Relaxed surfaces of PdAs2 (Pa-3)

Miller indices refer to the conventional cell with roughly a = 6.0 Å. A slab's termination, or an adsorbate's site, needn't be the most stable one. Unless it was free, the lattice is the bulk crystal's, which may come from another functional.

A (100) slab with H added as an adsorbate (As16HPd8), relaxed in RPBE with the first 16 atoms held:
25
Lattice="6.1216 0 0 0 6.1216 0 0 0 24.8856" pbc="T T F"
As 2.246 2.051 6.053
As 0.814 5.112 6.053
Pd 0.015 2.903 6.804
Pd 3.046 5.964 6.804
As 5.429 0.558 7.234
As 3.753 3.619 7.234
As 2.316 0.943 8.956
As 0.745 4.003 8.956
Pd 6.091 0.182 9.676
Pd 3.092 3.243 9.676
As 5.43 2.545 10.342
As 3.753 5.606 10.342
As 2.369 2.545 12.043
As 0.692 5.606 12.043
Pd 3.03 0.182 12.71
Pd 0.031 3.243 12.71
As 5.387 0.942 13.407
As 3.795 3.97 13.391
As 2.312 0.791 15.109
As 0.655 3.81 15.174
Pd 6.088 0.069 15.676
Pd 3.049 3.095 15.675
As 3.805 5.372 16.344
As 5.307 2.295 16.452
H 3.476 5.66 17.824

A (100) slab with H added as an adsorbate (As16HPd8), relaxed in RPBE with the first 16 atoms held:
25
Lattice="6.1216 0 0 0 6.1216 0 0 0 24.8856" pbc="T T F"
As 2.246 2.051 6.053
As 0.814 5.112 6.053
Pd 0.015 2.903 6.804
Pd 3.046 5.964 6.804
As 5.429 0.558 7.234
As 3.753 3.619 7.234
As 2.316 0.943 8.956
As 0.745 4.003 8.956
Pd 6.091 0.182 9.676
Pd 3.092 3.243 9.676
As 5.43 2.545 10.342
As 3.753 5.606 10.342
As 2.369 2.545 12.043
As 0.692 5.606 12.043
Pd 3.03 0.182 12.71
Pd 0.031 3.243 12.71
As 5.378 0.944 13.413
As 3.788 3.969 13.439
As 2.365 0.731 15.121
As 0.649 3.841 15.135
Pd 6.114 0.124 15.672
Pd 3.014 3.085 15.679
As 5.296 2.366 16.431
As 3.185 5.27 16.816
H 4.761 5.745 16.814
